Relaxed structures: C2/m Gd3BiO3(20-1) on Pm-3m BaSnO3(100)

2 cells of Gd3BiO3(20-1) on 5 of BaSnO3(100), with [010] along [010]; the film is strained by +4.8% and −0.9% in the plane and −2.1% along its normal. The learned potential PET-MAD placed the film on the substrate, for up to three pairs of terminations. DFT then relaxed up to 6 Å on each side of the interface, with the rest of the substrate held and the rest of the film rigid, and the same atoms of each slab alone.

The interface (25 Ba, 16 Bi, 48 Gd, 123 O and 25 Sn atoms), relaxed in r2SCAN+rVV10:
237
Lattice="4.1233 0 0 0 20.6164 0 0 0 60.48" pbc="T T F"
O 2.059 2.06 7.403
O 2.059 6.183 7.403
O 2.059 10.307 7.403
O 2.059 14.43 7.403
O 2.059 18.553 7.403
Ba 0.001 -0.001 7.527
Ba 0.001 4.122 7.527
Ba 0.001 8.245 7.527
Ba 0.001 12.369 7.527
Ba 0.001 16.492 7.527
Sn 2.061 2.059 9.442
Sn 2.061 6.183 9.442
Sn 2.061 10.306 9.442
Sn 2.061 14.429 9.442
Sn 2.061 18.552 9.442
O 2.062 -0.002 9.464
O 0 2.06 9.463
O 2.062 4.122 9.464
O 0 6.183 9.463
O 2.062 8.245 9.464
O 0 10.307 9.463
O 2.062 12.368 9.464
O 0 14.43 9.463
O 2.062 16.491 9.464
O 0 18.553 9.463
O 2.061 2.062 11.513
Ba 4.121 4.12 11.542
O 2.061 6.185 11.513
Ba 4.121 8.244 11.542
O 2.061 10.309 11.513
Ba 4.121 12.367 11.542
O 2.061 14.432 11.513
Ba 4.121 16.49 11.542
O 2.061 18.555 11.513
Ba 4.121 20.614 11.542
O 2.062 0 13.576
O 0 2.062 13.576
Sn 2.062 2.062 13.576
O 2.062 4.123 13.576
O 0 6.185 13.576
Sn 2.062 6.185 13.576
O 2.062 8.246 13.576
O 0 10.308 13.576
Sn 2.062 10.308 13.576
O 2.062 12.37 13.576
O 0 14.431 13.576
Sn 2.062 14.431 13.576
O 2.062 16.493 13.576
O 0 18.555 13.576
Sn 2.062 18.555 13.576
Ba 0 0 15.638
O 2.062 2.062 15.638
Ba 0 4.123 15.638
O 2.062 6.185 15.638
Ba 0 8.246 15.638
O 2.062 10.308 15.638
Ba 0 12.37 15.638
O 2.062 14.431 15.638
Ba 0 16.493 15.638
O 2.062 18.555 15.638
O 2.062 0 17.699
O 0 2.062 17.699
Sn 2.062 2.062 17.699
O 2.062 4.123 17.699
O 0 6.185 17.699
Sn 2.062 6.185 17.699
O 2.062 8.246 17.699
O 0 10.308 17.699
Sn 2.062 10.308 17.699
O 2.062 12.37 17.699
O 0 14.431 17.699
Sn 2.062 14.431 17.699
O 2.062 16.493 17.699
O 0 18.555 17.699
Sn 2.062 18.555 17.699
Ba 0 0 19.761
O 2.062 2.062 19.761
Ba 0 4.123 19.761
O 2.062 6.185 19.761
Ba 0 8.246 19.761
O 2.062 10.308 19.761
Ba 0 12.37 19.761
O 2.062 14.431 19.761
Ba 0 16.493 19.761
O 2.062 18.555 19.761
O 2.056 20.601 21.739
Sn 2.02 2.027 21.812
O 4.082 2.084 21.762
O 1.987 4.157 21.825
O 0.002 10.301 21.85
Sn 2.064 10.328 21.823
O 2.07 12.344 21.751
O 0.014 14.409 21.779
Sn 2.078 14.422 21.811
O 2.099 16.488 21.82
O 0.022 18.558 21.836
Sn 2.085 18.573 21.844
Sn 2.044 6.199 21.853
O 4.108 6.232 21.869
O 2.048 8.278 21.903
Ba 3.986 3.996 23.736
O 1.986 1.965 23.835
Ba 0.005 12.444 23.786
O 2.055 14.124 23.85
Ba 0.092 16.457 23.764
Ba 4.119 8.32 23.863
O 2.111 18.815 23.923
Ba 0.007 20.614 23.904
O 2.123 6.296 23.984
O 2.079 10.412 24.018
O 2.201 16.43 25.22
O 1.346 4.061 25.717
O 0.006 14.296 25.659
Sn 1.909 5.961 26.019
Sn 2.084 14.505 25.968
Sn 2.178 18.265 25.981
O 0.128 18.655 25.973
O 0.208 7.028 26.084
O 0.034 10.412 26.072
Sn 2.091 10.732 26.056
Sn 2.224 2.281 26.378
O 2.181 12.533 26.904
O 2.087 9.077 27.122
O 2.304 19.941 27.11
O 0.713 1.639 27.646
Gd 0.02 8.567 27.768
Gd 0.272 20.008 28.115
Bi 1.25 16.082 28.212
Bi 3.003 5.235 28.483
Gd 2.978 12.921 29.348
Gd 0.884 2.572 29.706
O 0.783 8.555 29.816
O 3.187 18.998 29.83
O 3.017 10.829 30.01
O 0.88 0.396 30.224
O 0.955 12.741 30.297
O 2.951 2.379 30.628
Gd 3.077 16.963 30.605
Gd 0.949 6.573 30.731
Gd 0.952 10.461 30.949
O 3.047 14.617 30.933
Gd 2.939 0.114 31.215
O 0.879 4.342 31.162
O 1.013 16.739 31.532
O 2.994 6.402 31.627
Gd 0.981 14.361 31.891
Gd 2.961 4.062 32.165
O 0.961 8.824 32.808
O 2.995 19.078 32.896
Gd 3.018 7.897 33.238
Gd 0.942 18.113 33.266
Bi 0.945 1.779 33.78
Bi 3.007 12.087 33.78
Bi 0.943 5.602 34.503
Bi 3.005 15.91 34.503
Gd 0.943 9.879 35.097
Gd 3.005 20.187 35.097
O 3.005 8.797 35.361
O 0.943 19.105 35.361
Gd 3.004 3.232 36.089
Gd 0.943 13.54 36.089
Gd 3.007 6.919 36.703
Gd 0.945 17.227 36.703
O 3.005 0.808 36.944
O 0.943 11.116 36.944
O 0.943 3.047 37.145
O 3.005 13.355 37.145
O 3.006 4.93 37.576
O 0.944 15.238 37.576
O 0.945 7.158 37.766
O 3.007 17.466 37.766
Gd 0.945 1.048 38.004
Gd 3.007 11.356 38.004
Gd 0.944 4.75 38.628
Gd 3.005 15.058 38.628
O 3.005 9.487 39.353
O 0.943 19.796 39.353
Gd 0.946 8.401 39.616
Gd 3.007 18.709 39.616
Bi 3.007 2.378 40.21
Bi 0.945 12.687 40.21
Bi 3.005 6.202 40.933
Bi 0.943 16.51 40.933
Gd 0.943 0.17 41.528
Gd 3.005 10.478 41.528
O 0.943 9.396 41.791
O 3.005 19.705 41.791
Gd 0.943 3.831 42.52
Gd 3.004 14.139 42.52
Gd 0.945 7.519 43.134
Gd 3.007 17.827 43.134
O 0.943 1.407 43.374
O 3.005 11.715 43.374
O 3.005 3.646 43.576
O 0.943 13.954 43.576
O 0.944 5.529 44.006
O 3.006 15.837 44.006
O 3.007 7.757 44.197
O 0.945 18.066 44.197
Gd 3.007 1.647 44.435
Gd 0.945 11.956 44.435
Gd 3.005 5.35 45.058
Gd 0.944 15.658 45.058
O 0.943 10.087 45.783
O 3.005 20.395 45.783
Gd 3.007 9 46.047
Gd 0.946 19.308 46.047
Bi 0.945 2.978 46.641
Bi 3.007 13.286 46.641
Bi 0.943 6.801 47.364
Bi 3.005 17.109 47.364
Gd 3.005 0.769 47.958
Gd 0.943 11.077 47.958
O 3.005 9.995 48.209
O 0.944 20.303 48.209
Gd 3.003 4.485 48.88
Gd 0.942 14.793 48.88
O 3.006 2.107 49.654
O 0.944 12.415 49.654
Gd 3.005 8.311 49.808
Gd 0.943 18.619 49.808
O 0.942 4.295 49.895
O 3.004 14.603 49.895
O 3.004 6.166 50.54
O 0.942 16.474 50.54
Gd 0.944 2.259 50.669
Gd 3.006 12.567 50.669
O 0.941 8.208 50.963
O 3.003 18.516 50.963
O 3.003 10.255 51.255
O 0.942 20.563 51.255
Gd 0.941 5.837 51.36
Gd 3.002 16.145 51.36
Gd 0.941 10.113 52.078
Gd 3.002 20.421 52.078
Bi 2.998 3.031 53.158
Bi 0.937 13.339 53.158

The strained slab of C2/m Gd3BiO3(20-1) alone (16 Bi, 48 Gd and 48 O atoms), relaxed in r2SCAN+rVV10:
112
Lattice="4.1233 0 0 0 20.6164 0 0 0 38.4" pbc="T T F"
Bi 2.965 5.446 6.596
Bi 0.905 15.64 6.859
Gd 2.967 8.941 7.397
Gd 0.904 18.908 7.805
Gd 0.905 2.796 8.322
O 0.905 8.683 8.291
Gd 2.967 13.14 8.256
O 2.966 19.038 8.457
O 0.905 0.412 8.749
O 2.967 10.639 8.79
Gd 0.904 6.43 9.093
O 2.966 2.46 9.19
O 0.905 12.691 9.18
Gd 2.966 16.68 9.229
O 0.905 17.628 9.715
O 0.904 4.327 9.829
Gd 0.905 10.514 9.837
Gd 2.966 0.289 9.889
O 2.967 14.561 9.93
O 2.966 6.465 10.115
Gd 2.966 4.118 10.838
Gd 0.905 14.148 10.895
O 0.905 8.874 11.484
O 2.966 19.241 11.561
Gd 2.966 7.844 11.836
Gd 0.904 18.247 11.838
Bi 0.906 1.814 12.383
Bi 2.968 12.122 12.383
Bi 0.904 5.637 13.106
Bi 2.966 15.945 13.106
Gd 0.904 9.913 13.7
Gd 2.966 20.221 13.7
O 2.966 8.832 13.964
O 0.904 19.14 13.964
Gd 2.965 3.266 14.692
Gd 0.904 13.575 14.692
Gd 2.968 6.954 15.306
Gd 0.906 17.262 15.306
O 2.966 0.842 15.547
O 0.904 11.15 15.547
O 0.904 3.082 15.748
O 2.966 13.39 15.748
O 2.966 4.964 16.178
O 0.905 15.272 16.178
O 0.906 7.193 16.369
O 2.968 17.501 16.369
Gd 0.906 1.083 16.607
Gd 2.968 11.391 16.607
Gd 0.905 4.785 17.231
Gd 2.966 15.093 17.231
O 2.966 9.522 17.955
O 0.904 19.83 17.955
Gd 0.907 8.435 18.219
Gd 2.968 18.744 18.219
Bi 2.968 2.413 18.813
Bi 0.906 12.721 18.813
Bi 2.966 6.236 19.536
Bi 0.904 16.544 19.536
Gd 0.904 0.204 20.13
Gd 2.966 10.512 20.13
O 0.904 9.431 20.394
O 2.966 19.739 20.394
Gd 0.904 3.866 21.122
Gd 2.965 14.174 21.122
Gd 0.906 7.553 21.736
Gd 2.968 17.861 21.736
O 0.904 1.442 21.977
O 2.966 11.75 21.977
O 2.966 3.681 22.178
O 0.904 13.989 22.178
O 0.905 5.563 22.609
O 2.966 15.872 22.609
O 2.968 7.792 22.799
O 0.906 18.1 22.799
Gd 2.968 1.682 23.037
Gd 0.906 11.99 23.037
Gd 2.966 5.384 23.661
Gd 0.905 15.692 23.661
O 0.904 10.121 24.386
O 2.966 20.429 24.386
Gd 2.968 9.035 24.649
Gd 0.907 19.343 24.649
Bi 0.906 3.012 25.243
Bi 2.968 13.32 25.243
Bi 0.904 6.835 25.966
Bi 2.966 17.143 25.966
Gd 2.966 0.803 26.561
Gd 0.904 11.112 26.561
O 2.966 10.029 26.811
O 0.905 20.337 26.811
Gd 2.964 4.519 27.482
Gd 0.902 14.828 27.482
O 2.967 2.142 28.256
O 0.905 12.45 28.256
Gd 2.966 8.346 28.41
Gd 0.904 18.654 28.41
O 0.903 4.33 28.498
O 2.965 14.638 28.498
O 2.965 6.201 29.143
O 0.903 16.509 29.143
Gd 0.905 2.294 29.271
Gd 2.967 12.602 29.271
O 0.902 8.243 29.566
O 2.964 18.551 29.566
O 2.964 10.289 29.857
O 0.903 20.597 29.857
Gd 0.902 5.872 29.963
Gd 2.963 16.18 29.963
Gd 0.902 10.147 30.681
Gd 2.963 20.455 30.681
Bi 2.959 3.066 31.761
Bi 0.898 13.374 31.761

The interface (25 Ba, 16 Bi, 48 Gd, 123 O and 25 Sn atoms), relaxed in r2SCAN+rVV10:
237
Lattice="4.1233 0 0 0 20.6164 0 0 0 60.48" pbc="T T F"
O 2.064 -0.002 6.92
Sn 2.06 2.06 6.938
O 4.122 2.059 6.92
O 2.064 4.122 6.92
Sn 2.06 6.184 6.938
O 4.122 6.182 6.92
O 2.064 8.245 6.92
Sn 2.06 10.307 6.938
O 4.122 10.306 6.92
O 2.064 12.368 6.92
Sn 2.06 14.43 6.938
O 4.122 14.429 6.92
O 2.064 16.491 6.92
Sn 2.06 18.553 6.938
O 4.122 18.552 6.92
Ba 4.122 4.12 8.911
Ba 4.122 8.243 8.911
Ba 4.122 12.366 8.911
Ba 4.122 16.49 8.911
Ba 4.122 20.613 8.911
O 2.062 2.061 8.964
O 2.062 6.184 8.964
O 2.062 10.307 8.964
O 2.062 14.43 8.964
O 2.062 18.554 8.964
O 2.064 -0.002 11.021
O 0.001 2.061 11.02
Sn 2.062 2.06 11.026
O 2.064 4.122 11.021
O 0.001 6.184 11.02
Sn 2.062 6.183 11.026
O 2.064 8.245 11.021
O 0.001 10.308 11.02
Sn 2.062 10.306 11.026
O 2.064 12.368 11.021
O 0.001 14.431 11.02
Sn 2.062 14.43 11.026
O 2.064 16.491 11.021
O 0.001 18.554 11.02
Sn 2.062 18.553 11.026
Ba 0 0 13.081
O 2.062 2.062 13.081
Ba 0 4.123 13.081
O 2.062 6.185 13.081
Ba 0 8.246 13.081
O 2.062 10.308 13.081
Ba 0 12.37 13.081
O 2.062 14.431 13.081
Ba 0 16.493 13.081
O 2.062 18.555 13.081
O 2.062 0 15.143
O 0 2.062 15.143
Sn 2.062 2.062 15.143
O 2.062 4.123 15.143
O 0 6.185 15.143
Sn 2.062 6.185 15.143
O 2.062 8.246 15.143
O 0 10.308 15.143
Sn 2.062 10.308 15.143
O 2.062 12.37 15.143
O 0 14.431 15.143
Sn 2.062 14.431 15.143
O 2.062 16.493 15.143
O 0 18.555 15.143
Sn 2.062 18.555 15.143
Ba 0 0 17.204
O 2.062 2.062 17.204
Ba 0 4.123 17.204
O 2.062 6.185 17.204
Ba 0 8.246 17.204
O 2.062 10.308 17.204
Ba 0 12.37 17.204
O 2.062 14.431 17.204
Ba 0 16.493 17.204
O 2.062 18.555 17.204
O 2.062 0 19.266
O 0 2.062 19.266
Sn 2.062 2.062 19.266
O 2.062 4.123 19.266
O 0 6.185 19.266
Sn 2.062 6.185 19.266
O 2.062 8.246 19.266
O 0 10.308 19.266
Sn 2.062 10.308 19.266
O 2.062 12.37 19.266
O 0 14.431 19.266
Sn 2.062 14.431 19.266
O 2.062 16.493 19.266
O 0 18.555 19.266
Sn 2.062 18.555 19.266
O 2.061 2.011 21.322
Ba 0 4.106 21.306
O 2.061 6.319 21.307
Ba 0 8.185 21.271
O 2.062 10.329 21.319
Ba 0 12.425 21.287
O 2.061 14.393 21.345
Ba 0 16.473 21.344
Ba 0 0.077 21.351
O 2.061 18.522 21.391
O 2.061 4.17 23.201
O 4.123 2.107 23.343
O 0 6.245 23.29
Sn 2.062 10.292 23.305
Sn 2.061 2.119 23.422
Sn 2.061 6.191 23.36
O 0 14.38 23.363
Sn 2.061 14.39 23.445
Sn 2.061 18.595 23.449
O 2.061 0.04 23.475
O 2.061 8.313 23.512
O 2.061 12.284 23.521
O 2.061 16.462 23.523
O 0 10.32 23.693
O 4.123 18.53 23.916
O 2.061 2.358 25.419
Ba 4.123 4.2 25.367
O 2.061 6.218 25.357
Ba 4.123 8.033 25.495
Ba 4.123 12.402 25.544
O 2.062 14.28 25.471
Ba 4.122 16.226 25.51
Ba 4.121 0.355 25.684
O 4.117 10.326 27.138
O 2.059 20.495 27.273
Bi 4.115 6.047 28.547
Bi 2.056 16.357 28.563
Gd 4.115 9.727 29.115
Gd 2.055 19.918 29.211
O 2.054 9.43 30.13
Gd 2.055 3.499 30.183
Gd 4.116 13.85 30.176
O 4.117 19.703 30.218
O 4.116 11.517 30.533
O 2.055 1.182 30.587
O 4.116 3.185 31.045
Gd 2.054 7.232 30.974
O 2.054 13.5 31.047
Gd 4.116 17.511 30.984
Gd 2.054 11.295 31.646
Gd 4.116 0.975 31.674
O 2.054 5.088 31.652
O 4.116 15.381 31.681
O 4.116 7.255 31.922
O 2.054 17.537 31.944
Gd 4.116 4.858 32.666
Gd 2.054 15.157 32.689
O 2.054 9.598 33.266
O 4.116 19.908 33.306
Gd 4.116 8.615 33.668
Gd 2.054 18.921 33.671
Bi 2.056 2.553 34.202
Bi 4.118 12.861 34.202
Bi 2.054 6.376 34.926
Bi 4.116 16.684 34.926
Gd 4.116 0.344 35.52
Gd 2.054 10.652 35.52
O 4.116 9.57 35.784
O 2.054 19.879 35.784
Gd 4.115 4.005 36.512
Gd 2.054 14.313 36.512
Gd 4.118 7.693 37.126
Gd 2.056 18.001 37.126
O 4.116 1.581 37.367
O 2.054 11.889 37.367
O 2.054 3.82 37.568
O 4.116 14.129 37.568
O 4.116 5.703 37.998
O 2.055 16.011 37.998
O 2.056 7.931 38.189
O 4.118 18.24 38.189
Gd 2.056 1.821 38.427
Gd 4.118 12.13 38.427
Gd 2.055 5.524 39.051
Gd 4.116 15.832 39.051
O 4.116 10.261 39.775
O 2.054 20.569 39.775
Gd 2.057 9.174 40.039
Gd 4.118 19.483 40.039
Bi 4.118 3.152 40.633
Bi 2.056 13.46 40.633
Bi 4.116 6.975 41.356
Bi 2.054 17.283 41.356
Gd 2.054 0.943 41.95
Gd 4.116 11.251 41.95
O 2.054 10.17 42.214
O 4.116 20.478 42.214
Gd 2.054 4.605 42.942
Gd 4.115 14.913 42.942
Gd 2.056 8.292 43.556
Gd 4.118 18.6 43.556
O 2.054 2.18 43.797
O 4.116 12.489 43.797
O 4.116 4.42 43.998
O 2.054 14.728 43.998
O 2.055 6.302 44.429
O 4.116 16.61 44.429
O 4.118 8.531 44.619
O 2.056 18.839 44.619
Gd 4.118 2.421 44.857
Gd 2.056 12.729 44.857
Gd 4.116 6.123 45.481
Gd 2.055 16.431 45.481
O 4.116 0.552 46.206
O 2.054 10.86 46.206
Gd 4.118 9.774 46.469
Gd 2.057 20.082 46.469
Bi 2.056 3.751 47.063
Bi 4.118 14.059 47.063
Bi 2.054 7.574 47.786
Bi 4.116 17.882 47.786
Gd 4.116 1.542 48.381
Gd 2.054 11.851 48.381
O 2.054 0.46 48.632
O 4.116 10.768 48.632
Gd 4.114 5.258 49.302
Gd 2.052 15.566 49.302
O 4.117 2.88 50.076
O 2.055 13.188 50.076
Gd 4.116 9.085 50.23
Gd 2.054 19.393 50.23
O 2.053 5.069 50.318
O 4.115 15.377 50.318
O 4.115 6.939 50.963
O 2.053 17.248 50.963
Gd 2.055 3.032 51.091
Gd 4.117 13.341 51.091
O 2.052 8.982 51.386
O 4.114 19.29 51.386
O 2.053 0.72 51.677
O 4.114 11.028 51.677
Gd 2.052 6.61 51.783
Gd 4.113 16.919 51.783
Gd 4.113 0.578 52.501
Gd 2.052 10.886 52.501
Bi 4.109 3.804 53.58
Bi 2.048 14.113 53.58
